Relaxed structures: Co3N

In Co3N, one Co atom in 18 was replaced by Si, As or Sb. All runs used one cell of 24 atoms, in which the atoms and the lattice relaxed.

Si substituting for Co in Co3N (P6322), 1 in 18, spin-polarized, relaxed in r2SCAN:
24
Lattice="4.5776 0.0143 4.2527 -2.2959 3.9682 4.273 -2.2909 -3.9311 4.2422" pbc="T T T"
Co 1.484 0.029 4.228
Co -0.762 1.268 4.246
Co -0.747 -1.234 4.261
N -0.014 2.82 5.174
N 2.327 -1.238 5.293
N -2.356 -1.31 5.356
Co -1.486 -2.644 6.315
Co 0.738 -1.251 6.307
Co 0.708 1.388 6.325
Co -1.445 0.036 6.358
Co 3.14 0.025 6.379
Co -1.585 2.597 6.514
N 0.028 -2.603 7.428
N 2.262 1.335 7.403
N -2.353 1.064 7.7
Co 1.542 -2.602 8.504
Co -0.647 -1.253 8.501
Co 1.505 0.044 8.514
Co -0.643 1.351 8.477
Co 1.553 2.647 8.504
Si -3.452 0.004 8.603
Co -1.415 0.073 10.638
Co 0.724 1.384 10.642
Co 0.77 -1.236 10.699

Si substituting for Co in Co3N (P6322), 1 in 18, spin-polarized, relaxed in PBEsol:
24
Lattice="4.4606 -0.0427 4.2524 -2.2296 3.8908 4.2116 -2.2167 -3.9537 4.2778" pbc="T T T"
Co 1.465 -0.022 4.227
Co -0.7 1.242 4.248
Co -0.734 -1.271 4.253
N -2.257 -1.336 5.341
N 2.22 -1.325 5.291
N 0.119 2.451 5.362
Co -1.394 -2.745 6.22
Co -1.431 2.632 6.335
Co 0.734 -1.319 6.383
Co -1.484 -0.087 6.443
Co 3.036 -0.06 6.366
Co 0.732 1.157 6.418
N -2.193 1.361 7.344
N 0.008 -2.666 7.441
N 2.24 1.181 7.455
Si -3.23 -0.051 8.438
Co 1.522 -2.695 8.501
Co -0.723 -1.338 8.491
Co 1.44 -0.076 8.544
Co -0.789 1.197 8.511
Co 1.521 2.549 8.479
Co -1.425 -0.071 10.584
Co 0.728 1.227 10.58
Co 0.787 -1.359 10.761

As substituting for Co in Co3N (P6322), 1 in 18, spin-polarized, relaxed in r2SCAN (doubtful):
24
Lattice="4.6493 -0.0585 4.1648 -2.3152 4.0793 4.1013 -2.3184 -4.2016 4.2118" pbc="T T T"
Co -0.575 1.236 4.145
Co -0.658 -1.326 4.168
Co 1.611 -0.087 4.159
N 2.326 -1.509 5.197
N -2.282 -1.393 5.267
N 0.221 2.485 5.31
Co -1.508 -2.859 6.139
Co -1.392 2.8 6.1
Co 3.143 -0.158 6.2
Co -1.52 0.001 6.239
Co 0.884 1.081 6.239
Co 0.748 -1.443 6.259
N -2.144 1.528 7.098
N -0.097 -2.847 7.285
N 2.446 1.174 7.31
Co -0.77 -1.354 8.318
Co 1.539 -0.182 8.321
As -4.029 -0.086 8.3
Co -0.805 1.184 8.32
Co 1.48 2.401 8.266
Co 1.368 -2.634 8.37
Co -1.478 -0.129 10.383
Co 0.78 1.203 10.434
Co 0.924 -1.527 10.624

As substituting for Co in Co3N (P6322), 1 in 18, spin-polarized, relaxed in PBEsol:
24
Lattice="4.5549 -0.0463 4.1564 -2.2726 3.9842 4.1085 -2.2759 -4.0823 4.1978" pbc="T T T"
Co -0.699 -1.297 4.142
Co 1.541 -0.075 4.128
Co -0.621 1.232 4.145
N 2.237 -1.444 5.231
N -2.26 -1.315 5.239
N 0.225 2.477 5.284
Co -1.476 -2.775 6.127
Co -1.373 2.751 6.122
Co 0.711 -1.403 6.224
Co 3.126 -0.131 6.194
Co 0.827 1.107 6.227
Co -1.476 -0.032 6.267
N -2.122 1.474 7.106
N -0.052 -2.741 7.278
N 2.366 1.127 7.278
Co -0.744 -1.355 8.309
As -3.837 -0.087 8.277
Co -0.793 1.192 8.307
Co 1.424 2.394 8.257
Co 1.396 -2.608 8.374
Co 1.487 -0.093 8.353
Co -1.432 -0.1 10.402
Co 0.797 1.218 10.416
Co 0.833 -1.463 10.558

Sb substituting for Co in Co3N (P6322), 1 in 18, spin-polarized, relaxed in r2SCAN (doubtful):
24
Lattice="4.5228 -0.1251 4.2925 -2.2719 4.0336 4.1901 -2.268 -4.2778 4.4134" pbc="T T T"
Co -0.722 -1.404 4.309
Co 1.486 -0.085 4.324
Co -0.645 1.191 4.338
N 2.21 -1.537 5.335
N -2.323 -1.523 5.418
N 0.258 2.313 5.545
Co -1.348 2.815 6.362
Co -1.504 -2.902 6.49
Co 0.707 -1.598 6.473
Co -1.559 -0.17 6.452
Co 3 -0.239 6.453
Co 0.741 0.906 6.524
N -2.146 1.499 7.186
N -0.024 -2.972 7.596
N 2.27 1.075 7.579
Co 1.444 2.445 8.509
Co -0.788 -1.44 8.574
Co 1.46 -0.294 8.628
Sb -3.326 -0.21 8.559
Co -0.91 1.081 8.555
Co 1.433 -2.942 8.682
Co 0.735 1.092 10.577
Co -1.437 -0.286 10.735
Co 0.758 -1.801 10.894

Sb substituting for Co in Co3N (P6322), 1 in 18, spin-polarized, relaxed in PBEsol:
24
Lattice="4.4259 -0.111 4.2941 -2.1976 3.9336 4.175 -2.2164 -4.1877 4.4005" pbc="T T T"
Co -0.733 -1.361 4.295
Co 1.493 -0.042 4.289
Co -0.661 1.167 4.353
N 2.126 -1.449 5.325
N -2.254 -1.474 5.427
N 0.315 2.3 5.528
Co -1.47 -2.869 6.431
Co 3.029 -0.24 6.427
Co -1.271 2.724 6.376
Co 0.676 -1.53 6.452
Co -1.541 -0.182 6.504
Co 0.727 0.926 6.528
N -2.108 1.453 7.209
N -0.008 -2.896 7.542
N 2.264 0.986 7.557
Sb -3.204 -0.291 8.509
Co -0.866 1.064 8.548
Co 1.428 2.36 8.471
Co 1.466 -2.865 8.617
Co -0.733 -1.531 8.592
Co 1.431 -0.249 8.661
Co 0.728 1.169 10.596
Co -1.341 -0.277 10.708
Co 0.669 -1.824 10.795

Sb substituting for Co in Co3N (P6322), 1 in 18, spin-polarized, relaxed in HSE06 (doubtful):
24
Lattice="4.7074 -0.1911 4.4361 -2.5206 4.1948 4.4374 -2.4228 -4.4114 4.6886" pbc="T T T"
Co -0.847 1.379 4.445
Co 1.746 -0.227 4.453
Co -0.77 -1.154 4.698
N 2.324 -1.633 5.652
N -2.484 -1.526 5.712
N 0.315 2.362 5.724
Co -1.439 2.469 6.644
Co -1.71 -3.012 6.775
Co 3.121 -0.174 6.765
Co 0.478 0.763 6.788
Co 0.792 -1.837 6.853
Co -1.831 -0.044 6.887
N 2.198 1.149 7.798
N -2.67 1.769 7.828
N -0.27 -3.074 8.043
Co 1.261 2.331 8.937
Co -0.856 -1.363 9.03
Co 1.568 -0.282 9.036
Co 1.373 -3.062 9.061
Sb -3.59 -0.253 9.056
Co -1.219 1.147 9.062
Co 0.449 0.985 11.182
Co 0.677 -1.925 11.294
Co -1.802 -0.295 11.364
